Relaxed surfaces of LaLuSe3 (P21/m)

Miller indices refer to the conventional cell with roughly a = 15.6 Å, b = 10.1 Å, c = 6.9 Å, beta = 98.8°. A slab's termination, or an adsorbate's site, needn't be the most stable one. Unless it was free, the lattice is the bulk crystal's, which may come from another functional.

A (121) slab (24 La, 24 Lu and 72 Se atoms), relaxed in r2SCAN+rVV10 with the first 46 atoms held:
120
Lattice="17.012 0 0 7.4366 16.3625 0 0 0 27.999" pbc="T T F"
Se 10.684 8.832 11.76
Se 5.814 5.833 12.026
Se 22.054 15.802 12.043
Se 18.928 4.644 12.128
Se 18.157 14.612 12.146
Se 13.286 11.614 12.411
Se 6.957 9.749 12.523
Se 15.57 3.291 12.662
Se 19.954 8.485 12.737
Se 11.711 2.191 12.772
Se 14.272 15.473 12.968
Se 12.723 6.029 13.344
Se 16.397 7.185 13.337
La 15.96 12.919 13.262
Lu 12 13.912 13.414
Lu 20.481 13.923 13.381
La 7.92 14.686 13.525
Se 7.792 2.96 13.592
La 13.719 8.819 13.557
Se 9.784 12.256 13.659
La 9.579 0.431 13.814
Lu 5.511 1.361 14
Lu 14.017 1.361 14
Lu 9.23 9.542 14
Lu 17.736 9.542 14
La 1.444 2.291 14.185
Se 8.675 6.828 14.34
La 4.74 10.265 14.442
Se 10.667 16.124 14.407
La 10.539 4.399 14.474
Lu 6.459 5.173 14.585
Lu 14.99 5.161 14.618
La 19.511 6.165 14.737
Se 19.074 11.9 14.662
Se 22.748 13.056 14.655
Se 4.188 3.612 15.031
Se 16.324 0.531 15.227
Se 15.517 10.6 15.263
Se 19.901 15.794 15.337
Se 11.502 9.336 15.476
Se 5.173 7.471 15.588
Se 17.315 4.472 15.853
Se 16.543 14.441 15.871
Se 13.417 3.283 15.956
Se 12.645 13.251 15.973
Se 7.775 10.253 16.239
Se 21.879 11.714 7.908
Se 23.55 15.99 8.245
Se 3.382 0.588 8.368
Se 18.722 13.043 8.603
Se 17.188 3.578 8.906
Se 8.581 9.877 8.91
Se 4.437 4.488 8.955
Se 12.261 0.469 9.159
Se 18.315 7.597 9.392
La 21.439 14.17 9.366
Se 5.128 8.446 9.548
Lu 8.843 15.508 9.535
La 19.651 10.329 9.579
Se 15.062 13.607 9.628
Lu 17.495 15.108 9.606
Se 13.279 4.308 9.737
Lu 2.565 2.762 9.936
La 13.22 15.979 9.931
Se 8.593 1.19 10.005
La 15.203 1.752 10.022
Lu 6.284 10.903 9.959
Lu 11.097 2.664 10.194
Lu 14.794 10.966 10.295
Se 14.111 8.281 10.364
La 6.79 3.607 10.55
Se 9.615 5.086 10.558
La 16.383 5.799 10.623
Lu 3.506 6.517 10.586
Se 7.557 13.309 10.717
Lu 12.052 6.479 10.802
La 7.897 7.678 10.788
La 9.968 11.545 10.8
Se 11.093 14.247 10.8
Se 4.688 1.854 11.521
Se 17.067 10.731 11.54
Se 0.96 0.814 11.56
Se 21.147 11.935 11.574
Se 10.062 1.909 16.439
Se 14.324 7.15 16.425
Se 6.334 0.869 16.478
Se 18.404 8.354 16.459
Se 7.366 4.838 17.199
La 8.491 7.539 17.199
La 10.562 11.406 17.211
Lu 6.408 12.605 17.197
Se 10.902 5.776 17.282
Lu 14.953 12.567 17.413
La 19.088 13.286 17.376
Se 8.844 13.999 17.441
La 11.669 15.477 17.449
Se 21.36 10.804 17.635
Lu 20.677 8.119 17.704
Lu 16.937 0.059 17.805
La 12.832 0.97 17.977
Se 2.429 1.533 17.994
Lu 12.175 8.181 18.04
La 5.239 3.106 18.068
Lu 15.894 16.323 18.063
Se 22.192 14.776 18.262
Lu 17.976 3.977 18.393
Se 3.398 5.478 18.371
La 15.82 8.755 18.42
Lu 9.617 3.577 18.464
Se 13.331 10.639 18.451
La 14.033 4.914 18.633
Se 17.156 11.488 18.607
Se 15.774 2.253 18.84
Se 14.022 14.597 19.044
Se 9.878 9.207 19.089
Se 18.283 15.507 19.093
Se 16.749 6.042 19.396
Se 7.641 2.135 19.631
Se 11.922 3.094 19.754
Se 13.592 7.37 20.091

A (10-1) slab (16 La, 16 Lu and 48 Se atoms), relaxed in r2SCAN+rVV10 with the first 36 atoms held:
80
Lattice="10.0941 0 0 0 16.0476 0 0 0 29.7591" pbc="T T F"
Se 5.657 4.602 12.054
Se 9.484 4.602 12.054
La 7.571 7.009 12.073
Se 2.524 2.536 12.454
Se 7.571 9.904 12.599
Se 7.571 14.004 12.993
La 2.524 5.486 13.116
Se 0.661 7.904 13.399
Se 4.386 7.904 13.399
Se 0.644 11.922 13.388
Se 4.404 11.922 13.388
Lu 0.021 14.641 13.788
Lu 5.026 14.641 13.788
Se 5.66 1.245 14.259
Se 9.481 1.245 14.259
La 7.571 3.688 14.398
Se 2.524 15.156 14.725
La 2.524 9.996 14.827
La 7.571 11.753 14.932
Se 7.571 6.593 15.034
La 2.524 2.014 15.361
Se 0.613 4.457 15.5
Se 4.434 4.457 15.5
Lu 5.069 7.109 15.971
Lu 10.073 7.109 15.971
Se 5.691 9.828 16.371
Se 9.451 9.828 16.371
Se 5.708 13.846 16.36
Se 9.433 13.846 16.36
La 7.571 0.216 16.643
Se 2.524 7.746 16.766
Se 2.524 11.846 17.16
Se 7.571 3.166 17.306
Se 0.61 1.1 17.705
Se 4.437 1.1 17.705
La 2.524 14.741 17.686
La 7.571 2.459 8.228
Se 7.571 5.246 8.313
Se 0.327 2.631 8.837
Se 4.72 2.631 8.837
La 7.571 9.984 8.968
Lu 0.01 5.23 9.554
Lu 5.037 5.23 9.554
Se 5.588 11.948 9.644
Se 9.553 11.948 9.644
Se 5.69 7.943 9.827
Se 9.451 7.943 9.827
Se 2.524 5.914 10.114
La 7.571 14.17 10.277
Se 2.524 10.058 10.486
Se 7.571 1.144 10.77
La 2.524 12.891 11.113
Se 0.481 15.152 11.093
Se 4.566 15.152 11.093
Lu 0.058 1.813 11.489
Lu 4.989 1.813 11.489
Lu 0.105 9.932 11.591
Lu 4.942 9.932 11.591
Lu 5.152 11.817 18.169
Lu 9.989 11.817 18.169
Lu 5.105 3.89 18.27
Lu 10.036 3.89 18.27
La 7.571 8.859 18.646
Se 5.528 6.597 18.666
Se 9.613 6.597 18.666
Se 2.524 4.558 18.989
Se 7.571 11.692 19.273
La 2.524 7.58 19.482
Se 7.571 15.836 19.645
Se 0.643 13.807 19.932
Se 4.404 13.807 19.932
Se 0.541 9.802 20.115
Se 4.506 9.802 20.115
Lu 5.057 0.472 20.205
Lu 10.084 0.472 20.205
La 2.524 11.766 20.791
Se 5.374 3.072 20.922
Se 9.767 3.072 20.922
Se 2.524 0.456 21.446
La 2.524 3.243 21.531

A (100) slab (8 La, 8 Lu and 24 Se atoms), relaxed in r2SCAN+rVV10 with the first 16 atoms held:
40
Lattice="6.8468 0 0 0 10.0941 0 0 0 30.0331" pbc="T T F"
La 4.965 2.524 12.174
Se 0.253 7.571 12.769
Lu 1.193 0.021 13.16
Lu 1.193 5.026 13.16
Se 2.236 2.524 13.396
La 4.386 7.571 13.927
Se 5.652 0.61 14.482
Se 5.652 4.437 14.482
Se 2.382 5.66 15.578
Se 2.382 9.481 15.578
La 3.654 2.524 16.01
Se 5.841 7.571 16.577
Lu 0 0 16.948
Lu 0 5.047 16.948
Se 1.005 2.524 17.319
La 3.193 7.571 17.886
Se 2.176 5.311 8.042
Se 2.176 9.83 8.042
Se 5.581 7.571 8.455
La 1.453 2.524 8.904
Se 4.385 2.524 9.075
Lu 4.525 5.268 9.308
Lu 4.525 9.873 9.308
La 1.312 7.571 9.908
Se 6.835 0.588 10.753
Se 6.835 4.459 10.753
Se 3.429 5.708 11.697
Se 3.429 9.433 11.697
Se 4.427 0.626 18.276
Se 4.427 4.421 18.276
Se 1.171 5.672 19.443
Se 1.171 9.47 19.443
La 2.332 2.524 20.157
Se 4.979 7.571 20.389
Lu 5.557 0.155 20.632
Lu 5.557 4.892 20.632
Se 6.575 2.524 21.454
La 2.423 7.571 21.635
Se 3.34 0.275 22.148
Se 3.34 4.772 22.148

A (011) slab (16 La, 16 Lu and 48 Se atoms), relaxed in r2SCAN+rVV10 with the first 34 atoms held:
80
Lattice="12.1971 0 0 1.3427 15.5434 0 0 0 28.5367" pbc="T T F"
La 12.16 1.496 11.987
Se 3.342 14.699 12.091
Se 8.8 9.707 12.347
Se 6.074 4.712 12.382
Se 2.706 10.727 12.44
La 12.833 12.987 12.462
Se 12.161 7.914 12.809
Se 5.367 0.803 12.93
Lu 8.708 4.242 12.977
Se 6.019 12.326 13.44
Lu 8.02 0.361 13.462
Se 11.364 3.94 13.484
Lu 2.593 8.133 13.462
Lu 8.675 12.023 13.947
Se 12.016 15.462 13.995
Se 5.222 8.351 14.115
La 4.55 3.278 14.462
Se 2.48 5.538 14.484
Se 11.31 11.553 14.542
Se 8.583 6.558 14.577
Se 1.844 1.566 14.833
La 5.223 14.769 14.937
Se 7.854 2.637 15.097
La 10.615 8.744 15.214
Se 2.518 13.18 15.317
La 4.487 10.827 15.525
Se 8.534 14.25 15.584
Lu 0.652 3.884 15.763
Se 1.845 9.254 15.874
Se 7.977 10.272 15.986
Lu 0 0 16.272
Lu 6.77 7.772 16.272
Se 5.563 5.272 16.558
Se 11.695 6.289 16.67
Se 9.739 13.215 7.787
Lu 12.273 12.851 8.616
Se 8.425 8.704 8.847
Se 2.702 12.235 8.761
Se 12.57 7.357 8.993
Se 5.569 2.163 9.162
La 9.163 15.459 9.584
Se 6.431 13.925 9.705
La 2.288 9.502 9.77
La 8.278 11.394 9.816
Se 12.355 15.026 10.039
Se 5.469 10.039 10.07
Lu 4.526 4.331 10.325
Se 11.709 10.939 10.345
Lu 10.515 8.372 10.445
Lu 3.94 0.596 10.698
Se 9.501 5.884 10.941
Se 3.498 6.866 10.889
Lu 4.514 12.363 11.01
Se 2.386 3.001 11.106
La 0.563 5.591 11.339
Se 8.974 1.973 11.421
La 6.832 7.732 11.483
Se 9.527 13.596 11.875
Lu 12.804 11.723 16.696
Se 5.186 1.257 16.862
La 8.966 4.76 16.987
Se 11.116 2.425 17.392
La 2.826 6.818 17.405
Se 5.675 12.97 17.417
Se 2.702 3.819 17.508
La 8.272 0.766 17.598
Se 11.609 13.96 17.69
Se 4.862 8.881 17.854
La 8.769 12.408 17.894
Se 11.149 10.102 18.156
Lu 5.233 3.351 18.537
Se 8.565 7.215 18.508
Se 1.558 0.02 18.558
Lu 5.606 15.287 18.923
Lu 11.178 7.498 18.954
Se 7.802 3.172 19.192
La 1.272 2.743 19.638
Se 8.198 14.667 19.624
Se 1.028 6.054 19.931
Se 3.961 2.05 20.539
